Relaxed structures from a DFT study of interstitial H in SiC (F-43m)

They can include metastable forms and reference structures, such as a clean host or a free molecule. Learned potentials proposed many of the starting structures, and made any amorphous part.

A periodic cell (C128HSi128, charge +1), relaxed in HSE06:
257
Lattice="-8.6979 8.6979 8.6979 8.6979 -8.6979 8.6979 8.6979 8.6979 -8.6979" pbc="T T T"
Si 8.694 6.525 -6.521
C 7.61 5.435 -5.435
C 11.957 5.436 -5.433
Si 6.523 10.866 -4.363
Si 8.693 4.349 -4.344
Si 6.522 6.521 -4.35
C 7.608 3.26 -3.26
C 11.958 3.261 -3.26
C 5.436 5.435 -3.262
C 9.783 5.436 -3.26
C 7.611 7.611 -3.262
C 5.438 9.771 -3.274
C 3.263 11.952 -3.261
Si 4.348 2.174 -2.175
Si 8.698 2.175 -2.174
Si 13.047 2.174 -2.173
Si 2.174 4.347 -2.175
Si 6.522 4.348 -2.174
Si 10.871 4.349 -2.173
Si 4.347 6.519 -2.177
Si 8.696 6.522 -2.174
Si 6.521 8.689 -2.178
Si 4.31 10.798 -2.214
C 7.611 1.086 -1.087
C 11.96 1.087 -1.087
C 1.088 3.26 -1.088
C 5.436 3.261 -1.088
C 9.784 3.261 -1.087
C 3.262 5.435 -1.088
C 7.61 5.436 -1.087
C 5.435 7.61 -1.088
C 3.25 9.771 -1.085
C 1.084 11.957 -1.085
C 5.396 11.974 -1.128
C 3.266 14.127 -1.075
Si 4.348 0.004 0.002
Si 8.698 0.001 -0.001
Si 2.175 2.174 -0.001
Si 6.523 2.175 -0.001
Si 10.871 2.174 -0.001
Si 0.001 4.348 -0.002
Si 4.35 4.348 -0.001
Si 8.697 4.348 0
Si 2.174 6.521 -0.002
Si 6.523 6.52 -0.001
Si 4.345 8.689 -0.002
Si 2.161 10.866 0
Si 4.29 13.083 0.108
C 3.261 -1.087 1.089
C 11.96 -1.088 1.087
C 1.088 1.086 1.086
C 5.437 1.086 1.087
C 9.784 1.086 1.087
C 14.134 1.086 1.086
C -1.087 3.261 1.086
C 3.264 3.26 1.085
C 7.61 3.261 1.087
C 11.958 3.261 1.087
C 1.088 5.435 1.086
C 5.436 5.436 1.086
C 9.784 5.437 1.087
C -1.088 7.61 1.087
C 3.262 7.611 1.087
C 7.607 7.615 1.084
C 1.085 9.782 1.088
C 5.428 9.804 1.071
C 3.243 11.947 1.109
C -1.088 11.959 1.088
C 1.085 14.133 1.089
C -1.087 16.307 1.086
Si 4.342 -2.162 2.19
Si 8.699 -2.175 2.176
Si 2.172 0.002 2.176
Si 6.523 0.001 2.175
Si 10.87 -0.003 2.171
Si 15.221 -0.003 2.17
Si 0.001 2.173 2.17
Si 4.35 2.175 2.174
Si 8.696 2.173 2.172
Si 13.045 2.171 2.169
Si 2.18 4.349 2.169
Si 6.524 4.348 2.174
Si 10.871 4.348 2.172
Si 0.002 6.525 2.17
Si 4.35 6.522 2.173
Si 8.697 6.524 2.174
Si 2.174 8.696 2.175
Si 6.525 8.702 2.171
Si -0.004 10.871 2.176
Si 4.345 10.869 2.191
Si -2.176 13.046 2.175
Si 2.155 13.051 2.193
C 7.612 -3.261 3.264
C 1.087 -1.088 3.262
C 5.437 -1.085 3.265
C 9.784 -1.089 3.261
C 14.135 -1.092 3.257
C -1.086 1.084 3.259
C 3.263 1.086 3.261
C 7.61 1.086 3.26
C 11.958 1.085 3.259
C -3.26 3.259 3.258
C 1.094 3.259 3.255
C 5.437 3.261 3.261
C 9.784 3.262 3.26
C -1.085 5.435 3.259
C 3.264 5.436 3.26
C 7.611 5.437 3.26
C 1.088 7.61 3.261
C 5.435 7.617 3.256
C -1.089 9.784 3.262
C 3.26 9.783 3.264
C -3.262 11.958 3.262
C 1.08 11.957 3.268
Si 10.87 -2.179 4.347
Si 0.001 -0.002 4.348
Si 8.695 -0.003 4.347
Si 13.041 -0.014 4.335
Si 2.179 2.174 4.347
Si 6.523 2.174 4.348
Si 10.864 2.169 4.34
Si 4.351 4.349 4.347
Si 8.696 4.348 4.348
Si 13.05 4.343 4.337
Si 0.019 4.353 4.33
Si -2.168 6.531 4.339
Si 2.179 6.525 4.345
Si 6.524 6.525 4.346
Si 10.872 6.521 4.348
Si -4.349 8.698 4.348
Si 0.002 8.7 4.347
Si -2.175 10.872 4.349
Si -4.349 13.045 4.349
Si 8.698 -4.35 4.352
Si 4.347 -4.348 4.355
Si 2.171 -2.173 4.354
Si 6.523 -2.174 4.353
Si 4.348 0.002 4.352
Si 4.35 8.697 4.351
Si 2.173 10.872 4.353
C 7.611 -5.437 5.437
C 5.436 -3.262 5.437
C 9.785 -3.263 5.436
C 3.262 -1.088 5.437
C 7.61 -1.088 5.437
C 11.958 -1.09 5.434
C 1.09 1.085 5.434
C 5.437 1.087 5.436
C 9.783 1.085 5.435
C -1.065 3.249 5.417
C 3.263 3.261 5.435
C 7.61 3.261 5.435
C -3.249 5.429 5.44
C 1.091 5.436 5.433
C 5.437 5.438 5.433
C 9.788 5.434 5.438
C -5.434 7.605 5.438
C -1.086 7.611 5.436
C 3.263 7.61 5.436
C 7.611 7.611 5.435
C -3.262 9.784 5.436
C 1.087 9.784 5.437
C 5.436 9.785 5.437
Si 8.698 -6.525 6.524
Si 6.523 -4.35 6.525
Si 4.348 -2.175 6.525
Si 8.695 -2.178 6.523
Si 2.177 -0.001 6.524
Si 6.522 -0.001 6.524
Si 10.859 -0.014 6.518
Si 0.016 2.171 6.52
Si 4.35 2.174 6.523
Si 8.692 2.171 6.521
Si 2.181 4.35 6.521
Si 6.522 4.349 6.521
Si 10.861 4.343 6.526
Si -2.067 4.385 6.464
Si -4.344 6.535 6.528
Si 0.015 6.536 6.517
Si 4.351 6.523 6.523
Si 8.696 6.523 6.523
Si -6.524 8.698 6.524
Si -2.172 8.702 6.522
Si 2.178 8.7 6.523
Si 6.524 8.697 6.524
H -3.847 4.079 7.029
C 7.611 -7.611 7.61
C 5.435 -5.436 7.611
C 3.259 -3.26 7.611
C 7.609 -3.264 7.611
C 1.081 -1.081 7.61
C 5.436 -1.088 7.611
C 9.781 -1.092 7.611
C -1.103 1.107 7.603
C 3.262 1.087 7.61
C 7.61 1.086 7.611
C 1.091 3.262 7.609
C 5.436 3.262 7.609
C -1.073 5.44 7.614
C 3.263 5.436 7.61
C 7.61 5.435 7.61
C -3.26 7.611 7.613
C 1.091 7.612 7.612
C 5.437 7.61 7.61
C -5.436 9.784 7.61
Si 8.696 -8.698 8.698
Si 6.523 -6.524 8.696
Si 4.347 -4.349 8.697
Si 2.172 -2.173 8.698
Si 6.523 -2.176 8.697
Si -0.003 0.004 8.699
Si 4.349 -0.001 8.698
Si 8.694 -0.003 8.697
Si -2.156 2.176 8.717
Si 2.179 2.173 8.698
Si 6.522 2.174 8.697
Si 4.35 4.348 8.697
Si 8.692 4.349 8.699
Si 0.016 4.351 8.7
Si -6.533 6.531 8.704
Si -2.174 6.53 8.698
Si 2.179 6.524 8.697
Si 6.522 6.522 8.697
Si 4.349 8.697 8.696
C 5.435 -3.262 9.785
C 3.26 -1.087 9.785
C 1.084 1.09 9.783
C 5.436 1.086 9.785
C -1.094 3.274 9.778
C 3.262 3.261 9.785
C -3.258 5.44 9.799
C 1.09 5.437 9.786
C 5.436 5.434 9.784
C -1.088 7.607 9.784
Si 6.525 -4.349 10.866
Si 4.348 -2.175 10.87
Si 2.174 -0.001 10.872
Si 6.523 0 10.871
Si 0.001 2.173 10.874
Si 4.35 2.173 10.873
Si 2.178 4.347 10.873
Si -2.172 4.351 10.889
Si 4.349 6.519 10.869
C 3.263 -3.264 11.962
C 1.087 -1.088 11.96
C 5.435 -1.088 11.959
C -1.089 1.09 11.956
C 3.261 1.086 11.959
C -3.263 3.262 11.963
C 1.085 3.262 11.957
C 3.262 5.435 11.959
Si 0 -0.001 13.046
Si 2.174 2.173 13.046
Si -2.174 2.173 13.052
C 1.087 1.086 14.133
C 3.261 3.261 14.133
C 1.087 -1.088 16.307

A periodic cell (C128HSi128, charge -1), relaxed in HSE06:
257
Lattice="-8.6979 8.6979 8.6979 8.6979 -8.6979 8.6979 8.6979 8.6979 -8.6979" pbc="T T T"
C 7.61 7.61 -7.61
Si 8.696 6.524 -6.524
Si 6.522 8.698 -6.513
C 7.611 5.434 -5.434
C 5.436 7.604 -5.43
Si 8.7 4.348 -4.348
Si 13.044 4.34 -4.34
Si 6.522 6.521 -4.348
Si 10.872 6.52 -4.348
C 3.262 3.262 -3.262
C 7.61 3.261 -3.261
C 11.97 3.25 -3.25
C 5.436 5.434 -3.26
C 9.786 5.434 -3.26
C 3.261 7.61 -3.261
C 7.611 7.609 -3.261
C 5.436 9.785 -3.262
C 3.26 11.96 -3.261
Si 4.347 2.174 -2.174
Si 8.7 2.174 -2.175
Si 6.523 4.348 -2.174
Si 10.88 4.34 -2.176
Si 2.174 4.351 -2.174
Si 4.348 6.524 -2.174
Si 8.699 6.522 -2.175
Si 2.174 8.698 -2.174
Si 6.523 8.697 -2.175
Si 4.348 10.872 -2.175
Si 13.088 2.132 -2.132
C 3.261 1.087 -1.087
C 7.61 1.087 -1.087
C 11.904 1.087 -1.087
H 14.134 1.087 -1.087
C 1.092 3.267 -1.088
C 5.435 3.26 -1.087
C 9.779 3.267 -1.086
C 3.263 5.437 -1.087
C 7.608 5.437 -1.087
C 1.088 7.612 -1.087
C 5.435 7.611 -1.087
C 3.262 9.785 -1.087
C 7.609 9.785 -1.087
C 1.088 11.957 -1.087
C 5.435 11.958 -1.087
Si 0.009 0 0
Si 4.347 0 0
Si 8.7 -0.001 0.001
Si 13.088 0.042 -0.042
Si 15.179 2.132 -0.042
Si 2.171 2.174 0.001
Si 6.524 2.174 0
Si 10.861 2.173 0
Si 4.348 4.348 0
Si 8.697 4.351 0
Si 2.172 6.522 0.001
Si 6.522 6.524 0.001
Si 10.87 6.524 0
Si -0.001 8.697 0
Si 4.348 8.697 0.001
Si 2.174 10.872 0
Si 0.001 13.046 0
Si 2.174 15.219 0
C 3.262 -1.088 1.088
C 7.61 -1.088 1.088
C 11.97 -1.077 1.077
C 1.092 1.086 1.094
C 5.435 1.087 1.087
C 9.779 1.088 1.094
C 14.133 1.087 1.142
C 3.261 3.261 1.088
C 7.609 3.262 1.088
C 11.959 3.262 1.088
C 1.085 5.434 1.086
C 5.435 5.434 1.086
C 9.783 5.437 1.089
C -1.088 7.611 1.088
C 3.26 7.609 1.087
C 7.61 7.61 1.087
C 1.085 9.785 1.086
C 5.435 9.785 1.088
C -1.087 11.958 1.088
C 3.261 11.959 1.087
C 1.088 14.132 1.089
Si 4.348 -2.176 2.176
Si 8.7 -2.174 2.174
Si 13.044 -2.166 2.166
Si 2.174 0 2.177
Si 6.523 0 2.174
Si 10.88 -0.002 2.166
Si -0.009 2.176 2.166
Si 4.348 2.174 2.174
Si 8.697 2.174 2.177
Si 13.047 2.173 2.185
Si 2.171 4.348 2.174
Si 10.873 4.347 2.174
Si 6.523 4.35 2.176
Si -0.001 6.52 2.174
Si 4.349 6.521 2.174
Si 8.697 6.524 2.177
Si -2.175 8.697 2.174
Si 2.172 8.698 2.174
Si 6.523 8.697 2.177
Si 0.001 10.872 2.176
Si 4.348 10.872 2.177
Si -2.176 13.046 2.177
Si 2.174 13.046 2.177
C 3.262 -3.264 3.264
C 7.611 -3.261 3.261
C 11.96 -3.261 3.26
C 1.088 -1.089 3.263
C 5.436 -1.086 3.261
C 9.786 -1.086 3.26
C -1.082 1.086 3.268
C 3.263 1.087 3.264
C 7.608 1.087 3.264
C 11.953 1.088 3.268
C -3.263 3.267 3.268
C 1.085 3.26 3.26
C 5.435 3.26 3.261
C 9.783 3.263 3.263
C -1.089 5.434 3.26
C 3.26 5.434 3.261
C 7.608 5.437 3.264
C -3.263 7.612 3.264
C 1.085 7.609 3.261
C 5.435 7.604 3.256
C -1.09 9.785 3.261
C 3.255 9.784 3.256
C -3.262 11.957 3.264
C 1.088 11.958 3.264
Si 13.046 -4.348 4.348
Si 6.522 -2.174 4.347
Si 10.872 -2.174 4.347
Si 0.001 0 4.35
Si 4.348 -0.001 4.35
Si 8.699 -0.001 4.348
Si 13.046 -0.001 4.347
Si -2.175 2.174 4.347
Si 2.172 2.175 4.348
Si 6.522 2.174 4.35
Si 10.87 2.174 4.35
Si -0.001 4.348 4.347
Si 4.349 4.348 4.347
Si -4.349 4.351 4.35
Si 8.697 4.351 4.35
Si -2.175 6.522 4.348
Si 10.869 6.524 4.35
Si -4.35 8.698 4.35
Si -0.001 8.698 4.347
Si 4.349 8.698 4.339
Si -2.175 10.872 4.35
Si 6.522 10.871 4.339
Si 8.696 -4.351 4.351
Si 2.175 6.524 4.351
Si 6.525 6.532 4.358
Si 8.689 8.696 4.358
Si 2.182 10.874 4.358
C 7.61 -5.436 5.436
C 5.436 -3.256 5.431
C 9.786 -3.261 5.435
C 3.261 -1.087 5.437
C 7.611 -1.087 5.436
C 1.088 1.087 5.438
C 5.435 1.087 5.437
C 9.783 1.087 5.438
C -1.088 3.261 5.437
C 3.26 3.261 5.436
C 7.61 3.261 5.437
C -3.263 5.437 5.438
C 1.085 5.434 5.435
C 5.435 5.43 5.431
C 9.783 5.437 5.438
C -5.437 7.61 5.437
C -1.089 7.609 5.436
C 3.261 7.61 5.436
C 7.599 7.621 5.447
C -3.262 9.785 5.437
C 1.081 9.784 5.431
C 5.436 9.785 5.382
Si 8.707 -6.524 6.524
Si 6.522 -4.339 6.524
Si 4.348 -2.178 6.523
Si 8.699 -2.174 6.524
Si 2.174 -0.001 6.524
Si 6.523 -0.001 6.524
Si -0.001 2.174 6.524
Si 4.348 2.175 6.524
Si 8.697 2.174 6.524
Si -2.175 4.348 6.524
Si 2.172 4.348 6.524
Si 6.523 4.351 6.523
Si 10.87 4.35 6.523
Si -4.35 6.524 6.524
Si -0.001 6.521 6.524
Si 4.349 6.513 6.524
Si 8.689 6.532 6.522
Si -2.174 8.697 6.524
Si 2.164 8.698 6.524
Si 6.481 8.739 6.566
C 7.664 -7.611 7.611
C 5.436 -5.382 7.611
C 3.255 -3.256 7.612
C 7.616 -3.256 7.61
C 1.085 -1.086 7.611
C 5.435 -1.088 7.611
C 3.262 1.087 7.611
C 7.609 1.087 7.611
C 1.085 3.26 7.611
C 5.435 3.262 7.611
C -5.435 5.434 7.611
C -1.09 5.434 7.611
C 3.255 5.43 7.61
C 7.616 5.43 7.612
C -7.606 7.604 7.612
C -3.262 7.611 7.611
C 1.081 7.604 7.61
C 5.436 7.556 7.611
Si 8.689 -4.358 8.7
Si 4.349 -4.339 8.698
Si 6.523 -2.178 8.699
Si -0.001 0 8.698
Si 4.348 -0.001 8.698
Si -2.175 2.174 8.699
Si 2.174 2.174 8.698
Si 6.523 2.175 8.698
Si -4.349 4.348 8.698
Si 0.001 4.35 8.699
Si 4.348 4.351 8.699
Si -2.175 6.524 8.698
Si 2.182 6.532 8.7
Si 6.522 6.513 8.698
C 7.599 -5.448 9.774
C 5.435 -3.256 9.791
C 3.26 -1.087 9.786
C 1.088 1.087 9.784
C 5.435 1.087 9.785
C -1.087 3.262 9.785
C 3.261 3.261 9.785
C -3.262 5.437 9.784
C 1.088 5.437 9.784
C 5.436 5.43 9.791
Si 6.525 -4.358 10.864
Si 4.349 -2.174 10.875
Si 2.172 -0.001 10.874
Si 0.001 2.174 10.872
Si 4.349 2.174 10.872
Si -2.176 4.351 10.872
Si 2.174 4.351 10.872
C 3.26 -3.261 11.961
C 1.085 -1.086 11.961
C -1.082 1.088 11.954
C 3.263 1.087 11.958
C -3.262 3.267 11.954
C 1.088 3.263 11.959
Si 2.174 2.174 13.045
C 1.092 1.088 14.128
Si 2.171 -0.001 15.221

A periodic cell (C128HSi128, charge +1), relaxed in DD-r2SCAN (15.3% exact exchange):
257
Lattice="-8.6886 8.6886 8.6886 8.6886 -8.6886 8.6886 8.6886 8.6886 -8.6886" pbc="T T T"
Si 8.684 6.518 -6.514
C 7.601 5.43 -5.429
C 11.943 5.431 -5.426
Si 6.516 10.854 -4.358
Si 4.344 4.343 -4.344
Si 8.683 4.345 -4.339
Si 6.514 6.515 -4.344
C 3.257 3.258 -3.259
C 7.6 3.257 -3.256
C 11.945 3.258 -3.256
C 5.429 5.43 -3.258
C 9.772 5.431 -3.256
C 7.602 7.604 -3.257
C 5.431 9.762 -3.27
C 3.258 11.941 -3.257
Si 4.344 2.173 -2.172
Si 8.688 2.173 -2.171
Si 13.032 2.172 -2.17
Si 2.172 4.343 -2.172
Si 6.515 4.344 -2.171
Si 10.858 4.345 -2.17
Si 4.342 6.513 -2.174
Si 8.686 6.516 -2.171
Si 6.513 8.681 -2.175
Si 4.305 10.792 -2.211
C 3.258 1.085 -1.086
C 7.602 1.085 -1.085
C 11.947 1.086 -1.085
C 1.086 3.257 -1.086
C 5.43 3.258 -1.086
C 9.773 3.258 -1.085
C 3.258 5.43 -1.086
C 7.601 5.431 -1.085
C 5.429 7.603 -1.087
C 3.247 9.762 -1.085
C 1.082 11.944 -1.084
C 5.392 11.955 -1.126
C 3.261 14.112 -1.073
Si 4.343 0.004 0.003
Si 8.688 0.001 0
Si 2.172 2.172 -0.001
Si 6.516 2.173 0
Si 10.859 2.172 -0.001
Si 0 4.344 -0.001
Si 4.345 4.344 -0.001
Si 8.687 4.344 0
Si 13.031 4.345 -0.001
Si 2.172 6.515 -0.001
Si 6.516 6.514 0
Si 4.341 8.681 -0.002
Si 2.158 10.854 -0.001
Si 2.162 15.214 0.007
Si 4.279 13.07 0.112
C 3.257 -1.085 1.088
C 11.947 -1.087 1.086
C 1.086 1.085 1.085
C 5.43 1.085 1.086
C 9.773 1.085 1.086
C 14.119 1.085 1.085
C -1.086 3.258 1.085
C 3.26 3.257 1.084
C 7.602 3.258 1.086
C 11.945 3.258 1.086
C 1.087 5.43 1.085
C 5.43 5.431 1.085
C 9.773 5.432 1.086
C -1.088 7.602 1.086
C 3.258 7.604 1.086
C 7.599 7.607 1.083
C 1.083 9.772 1.088
C 5.423 9.795 1.071
C -1.088 11.946 1.087
C 3.238 11.934 1.109
C 1.083 14.119 1.089
C -1.087 16.29 1.085
Si 4.337 -2.16 2.188
Si 8.689 -2.173 2.174
Si 2.17 0.003 2.175
Si 6.515 0.001 2.172
Si 10.858 -0.002 2.169
Si 15.204 -0.002 2.168
Si 0.001 2.171 2.168
Si 4.345 2.173 2.172
Si 8.686 2.171 2.17
Si 13.03 2.169 2.167
Si 2.177 4.345 2.167
Si 6.516 4.344 2.172
Si 10.859 4.344 2.17
Si 0.002 6.518 2.168
Si 4.345 6.516 2.171
Si 8.688 6.517 2.172
Si 2.171 8.687 2.173
Si 6.518 8.692 2.17
Si -0.005 10.86 2.174
Si 4.341 10.857 2.189
Si -2.174 13.032 2.173
Si 2.152 13.038 2.192
C 7.603 -3.257 3.261
C 11.947 -3.259 3.258
C 1.085 -1.086 3.259
C 5.431 -1.084 3.262
C 9.773 -1.087 3.257
C 14.119 -1.09 3.254
C -1.085 1.084 3.256
C 3.259 1.086 3.258
C 7.601 1.085 3.257
C 11.945 1.085 3.256
C -3.257 3.256 3.255
C 1.093 3.256 3.251
C 5.431 3.258 3.258
C 9.773 3.259 3.257
C -1.084 5.43 3.255
C 3.26 5.431 3.256
C 7.602 5.432 3.257
C -3.26 7.602 3.258
C 1.086 7.603 3.258
C 5.429 7.609 3.253
C -1.088 9.774 3.259
C 3.256 9.773 3.262
C -3.259 11.946 3.259
C 1.079 11.944 3.265
Si 8.689 -4.345 4.348
Si 2.168 -2.17 4.35
Si 6.515 -2.172 4.349
Si 10.858 -2.176 4.342
Si 0 -0.001 4.344
Si 4.343 0.002 4.348
Si 8.685 -0.002 4.342
Si 13.027 -0.013 4.332
Si 2.176 2.172 4.343
Si 6.515 2.172 4.343
Si 10.852 2.168 4.336
Si 0.019 4.349 4.324
Si 4.346 4.345 4.343
Si 8.686 4.344 4.343
Si 13.035 4.338 4.333
Si -2.166 6.525 4.334
Si 2.177 6.519 4.341
Si 6.516 6.519 4.342
Si 10.86 6.514 4.344
Si -4.344 8.689 4.344
Si 0.002 8.691 4.342
Si 4.345 8.688 4.347
Si -2.173 10.861 4.345
Si 2.17 10.861 4.349
Si 4.342 -4.343 4.351
C 7.602 -5.431 5.431
C 5.429 -3.258 5.432
C 9.774 -3.259 5.431
C 3.258 -1.086 5.432
C 7.601 -1.087 5.431
C 11.944 -1.089 5.428
C 1.089 1.084 5.429
C 5.43 1.086 5.431
C 9.772 1.085 5.429
C -1.063 3.246 5.41
C 3.259 3.258 5.429
C 7.602 3.258 5.429
C -3.246 5.423 5.434
C 1.089 5.431 5.427
C 5.43 5.432 5.428
C 9.776 5.428 5.432
C -5.429 7.598 5.432
C -1.085 7.603 5.43
C 3.259 7.603 5.43
C 7.602 7.603 5.429
C -3.259 9.773 5.431
C 1.085 9.774 5.432
C 5.43 9.774 5.431
Si 8.689 -6.517 6.518
Si 6.515 -4.345 6.518
Si 4.343 -2.172 6.519
Si 8.685 -2.176 6.516
Si 2.174 0 6.517
Si 6.515 -0.001 6.517
Si 10.848 -0.013 6.511
Si 0.016 2.169 6.513
Si 4.345 2.172 6.516
Si 8.683 2.169 6.515
Si 2.178 4.345 6.514
Si 6.515 4.345 6.515
Si 10.849 4.338 6.519
Si -2.063 4.379 6.453
Si -4.34 6.529 6.521
Si 0.015 6.529 6.51
Si 4.346 6.517 6.516
Si 8.686 6.516 6.516
Si -6.517 8.689 6.517
Si -2.17 8.693 6.516
Si 2.175 8.691 6.516
Si 6.516 8.688 6.517
H -3.812 4.104 7.06
C 7.602 -7.603 7.602
C 5.429 -5.43 7.603
C 3.255 -3.256 7.603
C 7.601 -3.26 7.603
C 1.08 -1.08 7.602
C 5.429 -1.086 7.603
C 9.77 -1.09 7.603
C -1.102 1.106 7.596
C 3.259 1.086 7.603
C 7.601 1.085 7.603
C 1.089 3.259 7.601
C 5.43 3.258 7.602
C -1.074 5.433 7.605
C 3.259 5.43 7.602
C 7.602 5.43 7.602
C -7.603 7.602 7.602
C -3.257 7.603 7.605
C 1.089 7.604 7.604
C 5.43 7.602 7.602
Si 8.686 -8.688 8.689
Si 6.516 -6.517 8.687
Si 2.169 -2.17 8.689
Si 6.515 -2.173 8.688
Si -0.003 0.004 8.69
Si 4.345 0 8.689
Si 8.684 -0.002 8.688
Si -2.151 2.176 8.711
Si 2.177 2.171 8.689
Si 6.515 2.172 8.688
Si 0.016 4.347 8.691
Si 4.345 4.343 8.688
Si 8.682 4.344 8.69
Si -2.173 6.522 8.688
Si 2.176 6.517 8.688
Si 6.515 6.516 8.688
Si 4.344 8.688 8.687
C 5.429 -3.259 9.775
C 3.257 -1.086 9.775
C 1.083 1.089 9.773
C 5.43 1.086 9.775
C -1.091 3.271 9.77
C 3.259 3.258 9.775
C -3.256 5.433 9.788
C 1.089 5.431 9.776
C 5.43 5.429 9.774
C -1.088 7.598 9.774
Si 6.518 -4.344 10.855
Si 4.344 -2.172 10.859
Si 2.172 -0.001 10.861
Si 6.516 0.001 10.859
Si 0.002 2.171 10.864
Si 4.345 2.171 10.862
Si -2.17 4.346 10.878
Si 2.175 4.343 10.862
Si 4.344 6.513 10.858
C 3.26 -3.26 11.949
C 1.086 -1.087 11.947
C -1.088 1.089 11.945
C 3.257 1.085 11.947
C 1.084 3.259 11.945
C -3.26 3.258 11.951
Si 0 -0.001 13.033
Si -2.172 2.171 13.038
Si 2.172 2.171 13.033
C 1.086 1.085 14.118
